Relaxed structures from a DFT study of gaseous InFBr; name: bromofluoroindium

They can include metastable forms and fragments. An ion may have rearranged or come apart. Learned potentials proposed many of the starting structures.

The neutral form of InFBr (1 Br, 1 F and 1 In atoms, doublet), relaxed in ωB97X-D3(BJ):
3
pbc="F F F"
In 0.198 0.671 0.336
F -1.634 0.183 0.828
Br 1.436 -0.854 -1.164

The cation of InFBr (1 Br, 1 F and 1 In atoms, charge +1, singlet), relaxed in ωB97X-D3(BJ):
3
pbc="F F F"
In -0.126 0.032 0.079
F -1.673 0.426 1.029
Br 1.799 -0.459 -1.109

The anion of InFBr (1 Br, 1 F and 1 In atoms, charge -1, singlet), relaxed in ωB97X-D3(BJ):
3
pbc="F F F"
In 0.142 0.993 0.354
F -1.575 -0.088 0.739
Br 1.433 -0.905 -1.093
